Relaxed surfaces of Ru2As2LaO2Th (P4mm)

Miller indices refer to the conventional cell with roughly a = 4.1 Å, c = 8.2 Å. A slab's termination, or an adsorbate's site, needn't be the most stable one. Unless it was free, the lattice is the bulk crystal's, which may come from another functional.

A (001) slab (8 As, 4 La, 8 O, 8 Ru and 4 Th atoms), relaxed in r2SCAN with the first 14 atoms held:
32
Lattice="5.8392 0 0 0 5.8392 0 0 0 32.0292" pbc="T T F"
Ru 1.46 1.46 13.152
Ru 4.379 1.46 13.152
Ru 1.46 4.379 13.152
Ru 4.379 4.379 13.152
As 2.92 0 14.427
As 0 2.92 14.427
La 0 0 16.015
La 2.92 2.92 16.015
O 1.46 1.46 17.373
O 4.379 1.46 17.373
O 1.46 4.379 17.373
O 4.379 4.379 17.373
Th 2.92 0 18.495
Th 0 2.92 18.495
La 0 0 8.033
O 1.383 1.383 9.163
O 4.456 1.383 9.163
O 1.383 4.456 9.163
O 4.456 4.456 9.163
Th 2.92 0 10.218
Th 0 2.92 10.218
As 0 0 11.916
As 2.92 2.92 11.894
As 0 0 20.06
As 2.92 2.92 20.116
Ru 1.443 1.443 21.368
Ru 4.396 1.443 21.368
Ru 1.443 4.396 21.368
Ru 4.396 4.396 21.368
As 2.92 0 22.682
As 0 2.92 22.682
La 2.92 2.92 23.568

A (001) slab (4 As, 2 La, 4 O, 4 Ru and 2 Th atoms), relaxed in r2SCAN with the first 6 atoms held:
16
Lattice="4.1289 0 0 0 4.1289 0 0 0 30.442" pbc="T T F"
Ru 2.064 0 13.152
Ru 0 2.064 13.152
As 2.064 2.064 14.427
La 0 0 16.015
O 2.064 0 17.373
O 0 2.064 17.373
La 0 0 8.1
O 2.064 0 9.194
O 0 2.064 9.194
Th 2.064 2.064 10.545
As 0 0 11.894
Th 2.064 2.064 18.53
As 0 0 20.06
Ru 2.064 0 21.32
Ru 0 2.064 21.32
As 2.064 2.064 22.57

A (102) slab (8 As, 4 La, 8 O, 8 Ru and 4 Th atoms), relaxed in r2SCAN with the first 16 atoms held:
32
Lattice="4.1289 0 0 0 11.6337 0 0 0 25.9067" pbc="T T F"
Ru 0 7.244 10.728
O 0 1.514 10.816
As 0 4.898 11.295
La 0 10.726 11.306
Th 2.064 2.305 11.612
As 2.064 8.142 11.633
Ru 2.064 5.779 12.183
O 2.064 0.049 12.27
Ru 0 4.314 13.637
O 0 10.217 13.724
As 0 1.967 14.203
La 0 7.795 14.214
As 2.064 5.212 14.542
Th 2.064 11.008 14.521
Ru 2.064 2.848 15.091
O 2.064 8.752 15.178
O 0 4.428 8.031
Ru 0 10.229 8.01
As 0 7.853 8.373
La 0 2.023 8.525
As 2.064 11.171 8.71
Th 2.064 5.245 8.837
O 2.064 2.972 9.312
Ru 2.064 8.766 9.317
Ru 0 1.314 16.506
O 0 7.279 16.656
La 0 4.908 17.202
As 0 10.567 17.18
Th 2.064 8.09 17.306
As 2.064 2.257 17.441
Ru 2.064 11.516 17.828
O 2.064 5.966 17.98

A (103) slab (10 As, 5 La, 10 O, 10 Ru and 5 Th atoms), relaxed in r2SCAN with the first 12 atoms held:
40
Lattice="4.1289 0 0 0 14.852 0 0 0 26.9278" pbc="T T F"
As 2.064 3.508 12.198
Ru 2.064 1.083 12.273
La 0 6.106 12.382
O 0 8.577 12.376
Th 2.064 9.196 13.312
Ru 0 14.213 13.412
O 2.064 6.855 13.515
As 0 11.801 13.508
As 2.064 0.065 14.476
Ru 2.064 12.492 14.552
La 0 2.662 14.66
O 0 5.134 14.654
O 0 0.693 8.004
La 0 13.283 8.084
As 0 3.893 8.931
Th 2.064 1.386 9.02
Ru 0 6.281 9.049
O 2.064 13.793 8.977
As 2.064 7.062 9.91
Ru 2.064 4.581 10.046
O 0 12.003 10.03
La 0 9.477 10.212
Ru 0 2.807 11.119
As 0 0.372 11.242
O 2.064 10.321 11.174
Th 2.064 12.656 11.19
O 2.064 3.362 15.723
Th 2.064 5.779 15.652
As 0 8.401 15.704
Ru 0 10.829 15.706
Ru 2.064 9.054 16.762
As 2.064 11.481 16.789
O 0 1.639 16.922
La 0 14.096 17.081
Th 2.064 2.352 17.72
Ru 0 7.188 17.802
O 2.064 0.131 18.013
As 0 4.722 18.1
Ru 2.064 5.558 18.914
As 2.064 7.934 18.857

A (114) slab (14 As, 7 La, 14 O, 14 Ru and 7 Th atoms), relaxed in r2SCAN with the first 24 atoms held:
56
Lattice="5.8392 0 0 0 14.2666 0 0 0 26.0926" pbc="T T F"
La 0 6.356 11.187
As 0 13.481 11.174
Ru 1.46 1.128 11.359
Ru 4.379 1.128 11.359
O 1.46 8.332 11.46
O 4.379 8.332 11.46
Th 0 10.171 11.54
As 0 3.055 11.565
La 2.92 3.966 12.864
As 2.92 11.091 12.851
Ru 1.46 13.004 13.036
Ru 4.379 13.004 13.036
O 1.46 5.942 13.137
O 4.379 5.942 13.137
As 2.92 0.665 13.242
Th 2.92 7.781 13.217
La 0 1.577 14.541
As 0 8.701 14.528
Ru 1.46 10.614 14.713
Ru 4.379 10.614 14.713
O 1.46 3.552 14.814
O 4.379 3.552 14.814
Th 0 5.391 14.894
As 0 12.542 14.919
As 0 4.084 7.801
La 0 11.274 8.029
Ru 1.513 5.965 8.212
Ru 4.326 5.965 8.212
As 0 7.868 8.201
O 1.368 13.166 8.197
O 4.471 13.166 8.197
Th 0 0.69 8.611
As 2.92 1.674 9.456
La 2.92 8.655 9.564
Ru 1.439 3.551 9.678
Ru 4.4 3.551 9.678
O 1.483 10.768 9.721
O 4.357 10.768 9.721
Th 2.92 12.692 9.851
As 2.92 5.472 10.031
As 2.92 6.307 16.058
La 2.92 13.373 16.322
Ru 1.447 8.207 16.39
Ru 4.392 8.207 16.39
O 1.501 1.152 16.537
O 4.338 1.152 16.537
Th 2.92 3.139 16.517
As 2.92 10.107 16.612
La 0 11.145 17.722
Ru 1.497 5.74 17.848
Ru 4.343 5.74 17.848
As 0 3.843 17.999
Th 0 0.527 18.067
O 1.334 13.056 18.074
O 4.506 13.056 18.074
As 0 7.637 18.24
